Relaxed structures: Fm-3m Li3Sb(111) on Fm-3m K2S(111)

4 cells of Li3Sb(111) on 3 of K2S(111), with [1-10] along [1-21]; the film is strained by −2.2% and −2.2% in the plane and +0.0% along its normal. The learned potential PET-MAD placed the film on the substrate, for up to three pairs of terminations. DFT then relaxed up to 6 Å on each side of the interface, with the rest of the substrate held and the rest of the film rigid, and the same atoms of each slab alone.

The interface (30 K, 72 Li, 15 S and 24 Sb atoms), relaxed in r2SCAN+rVV10:
141
Lattice="0 9.0208 0 -7.8122 -4.5104 0 0 0 56" pbc="T T F"
K -5.205 -3.002 6.924
K -7.809 1.509 6.924
K -2.6 1.509 6.924
S -7.806 -1.498 7.975
S -2.598 -1.498 7.975
S -5.202 3.012 7.975
K -7.802 -4.501 9.056
K -5.197 0.009 9.056
K -2.593 4.52 9.056
K -2.608 -1.505 11.176
K -5.213 3.005 11.176
K -0.004 3.005 11.176
S -5.208 0 12.218
S 0 0 12.218
S -2.604 4.51 12.218
K -5.208 -3.007 13.281
K -2.604 1.503 13.281
K 0 6.014 13.281
K -5.208 0 15.407
K 0 0 15.407
K -2.604 4.51 15.407
S -5.208 -3.007 16.471
S -2.604 1.503 16.471
S 0 6.014 16.471
K -2.604 -1.503 17.534
K -5.208 3.007 17.534
K 0 3.007 17.534
K -5.208 -3.007 19.66
K -2.604 1.503 19.66
K 0 6.014 19.66
S -2.604 -1.503 20.723
S -5.208 3.007 20.723
S 0 3.007 20.723
K -5.229 0.003 21.736
K -0.026 0.002 21.722
K -2.56 4.505 21.749
K -7.782 -1.614 23.923
K -2.696 -1.503 23.881
K -5.168 3.142 23.882
S -5.28 -0.04 24.86
S -0.092 0.003 24.857
S -2.471 4.502 24.92
K -7.732 1.593 25.364
K -2.892 1.518 25.868
K -5.05 6.047 26.152
Li -0.636 -0.208 27.185
Li -1.462 4.126 27.195
Li -5.791 -0.069 27.393
Li -6.119 4.086 28.344
Li -2.34 6.439 28.271
Sb -7.467 -2.496 28.718
Li -2.265 1.907 28.677
Sb -7.529 1.853 28.814
Sb -3.519 -0.362 28.968
Sb -3.582 4.156 29.061
Li -4.897 -2.613 29.785
Li -4.895 1.891 29.751
Li -0.923 -0.327 29.909
Li -1.018 4.161 29.957
Li -6.18 -0.354 30.296
Li -2.347 6.462 30.943
Li -6.086 4.125 31.067
Li -2.405 1.884 31.18
Li -7.484 -2.547 31.692
Li -7.493 1.838 31.727
Li -3.675 -0.372 31.784
Li -3.563 4.184 31.852
Sb -4.915 -2.623 32.732
Sb -0.986 -0.352 32.719
Sb -4.91 1.907 32.735
Sb -0.997 4.148 32.769
Li -6.209 -0.363 33.69
Li -2.303 1.893 33.69
Li -6.209 4.148 33.69
Li -2.303 6.403 33.69
Li -7.511 -2.618 34.631
Li -3.605 -0.362 34.631
Li -7.511 1.893 34.631
Li -3.605 4.148 34.631
Li -4.907 -2.618 35.573
Li -1.001 -0.362 35.573
Li -4.907 1.893 35.573
Li -1.001 4.148 35.573
Sb -6.209 -0.363 36.514
Sb -2.303 1.893 36.514
Sb -6.209 4.148 36.514
Sb -2.303 6.403 36.514
Li -7.511 -2.618 37.456
Li -3.605 -0.362 37.456
Li -7.511 1.893 37.456
Li -3.605 4.148 37.456
Li -4.907 -2.618 38.397
Li -1.001 -0.362 38.397
Li -4.907 1.893 38.397
Li -1.001 4.148 38.397
Li -6.209 -0.363 39.339
Li -2.303 1.893 39.339
Li -6.209 4.148 39.339
Li -2.303 6.403 39.339
Sb -7.511 -2.618 40.28
Sb -3.605 -0.362 40.28
Sb -7.511 1.893 40.28
Sb -3.605 4.148 40.28
Li -4.907 -2.618 41.222
Li -1.001 -0.362 41.222
Li -4.907 1.893 41.222
Li -1.001 4.148 41.222
Li -6.209 -0.363 42.164
Li -2.303 1.893 42.164
Li -6.209 4.148 42.164
Li -2.303 6.403 42.164
Li -7.511 -2.618 43.105
Li -3.605 -0.362 43.105
Li -7.511 1.893 43.105
Li -3.605 4.148 43.105
Sb -4.907 -2.618 44.047
Sb -1.001 -0.362 44.047
Sb -4.907 1.893 44.047
Sb -1.001 4.148 44.047
Li -2.316 1.894 44.944
Li -2.316 6.404 44.944
Li -6.187 -0.363 45.046
Li -6.187 4.147 45.046
Li -7.606 -2.623 45.889
Li -3.489 -0.363 45.913
Li -7.606 1.888 45.889
Li -3.489 4.147 45.913
Li -4.922 -2.619 46.722
Li -4.922 1.891 46.722
Li -0.941 -0.365 47.088
Li -0.941 4.146 47.088
Sb -2.348 1.891 47.713
Sb -2.348 6.402 47.713
Sb -6.129 -0.362 48.003
Sb -6.129 4.148 48.003
Li -3.389 -0.363 48.626
Li -3.389 4.147 48.626
Li -7.679 -2.619 48.759
Li -7.679 1.892 48.759
Li -4.88 -2.617 49.162
Li -4.88 1.893 49.162

The strained slab of Fm-3m Li3Sb(111) alone (72 Li and 24 Sb atoms), relaxed in r2SCAN+rVV10:
96
Lattice="0 9.0208 0 -7.8122 -4.5104 0 0 0 34.56" pbc="T T F"
Li -1.045 -0.345 6.491
Li -1.042 4.163 6.488
Li -6.052 -0.343 6.916
Li -6.054 4.169 6.913
Li -2.524 1.91 7.028
Li -2.526 6.418 7.022
Sb -7.603 -2.599 7.658
Sb -7.605 1.911 7.655
Sb -3.557 -0.347 7.942
Sb -3.559 4.164 7.943
Li -4.975 -2.602 8.57
Li -4.979 1.905 8.567
Li -0.973 -0.345 8.956
Li -0.975 4.166 8.954
Li -2.44 1.911 9.717
Li -2.437 6.421 9.711
Li -6.074 -0.352 9.801
Li -6.063 4.162 9.792
Li -7.543 -2.605 10.62
Li -7.541 1.91 10.619
Li -3.559 -0.347 10.731
Li -3.556 4.165 10.733
Sb -4.919 -2.603 11.577
Sb -4.919 1.908 11.577
Sb -0.977 -0.349 11.659
Sb -0.975 4.162 11.658
Li -6.203 -0.35 12.558
Li -2.297 1.905 12.558
Li -6.203 4.16 12.558
Li -2.297 6.415 12.558
Li -7.505 -2.605 13.499
Li -3.599 -0.35 13.499
Li -7.505 1.905 13.499
Li -3.599 4.16 13.499
Li -4.901 -2.605 14.441
Li -0.995 -0.35 14.441
Li -4.901 1.905 14.441
Li -0.995 4.16 14.441
Sb -6.203 -0.35 15.383
Sb -2.297 1.905 15.383
Sb -6.203 4.16 15.383
Sb -2.297 6.415 15.383
Li -7.505 -2.605 16.324
Li -3.599 -0.35 16.324
Li -7.505 1.905 16.324
Li -3.599 4.16 16.324
Li -4.901 -2.605 17.266
Li -0.995 -0.35 17.266
Li -4.901 1.905 17.266
Li -0.995 4.16 17.266
Li -6.203 -0.35 18.207
Li -2.297 1.905 18.207
Li -6.203 4.16 18.207
Li -2.297 6.415 18.207
Sb -7.505 -2.605 19.149
Sb -3.599 -0.35 19.149
Sb -7.505 1.905 19.149
Sb -3.599 4.16 19.149
Li -4.901 -2.605 20.09
Li -0.995 -0.35 20.09
Li -4.901 1.905 20.09
Li -0.995 4.16 20.09
Li -6.203 -0.35 21.032
Li -2.297 1.905 21.032
Li -6.203 4.16 21.032
Li -2.297 6.415 21.032
Li -7.505 -2.605 21.973
Li -3.599 -0.35 21.973
Li -7.505 1.905 21.973
Li -3.599 4.16 21.973
Sb -4.901 -2.605 22.915
Sb -0.995 -0.35 22.915
Sb -4.901 1.905 22.915
Sb -0.995 4.16 22.915
Li -2.31 1.906 23.812
Li -2.31 6.416 23.812
Li -6.181 -0.351 23.914
Li -6.181 4.16 23.914
Li -7.6 -2.61 24.757
Li -3.483 -0.351 24.781
Li -7.6 1.9 24.757
Li -3.483 4.16 24.781
Li -4.917 -2.607 25.59
Li -4.917 1.904 25.59
Li -0.935 -0.352 25.956
Li -0.935 4.158 25.956
Sb -2.342 1.903 26.581
Sb -2.342 6.414 26.581
Sb -6.123 -0.35 26.871
Sb -6.123 4.161 26.871
Li -3.384 -0.351 27.494
Li -3.384 4.159 27.494
Li -7.673 -2.606 27.627
Li -7.673 1.904 27.627
Li -4.874 -2.605 28.03
Li -4.874 1.906 28.03
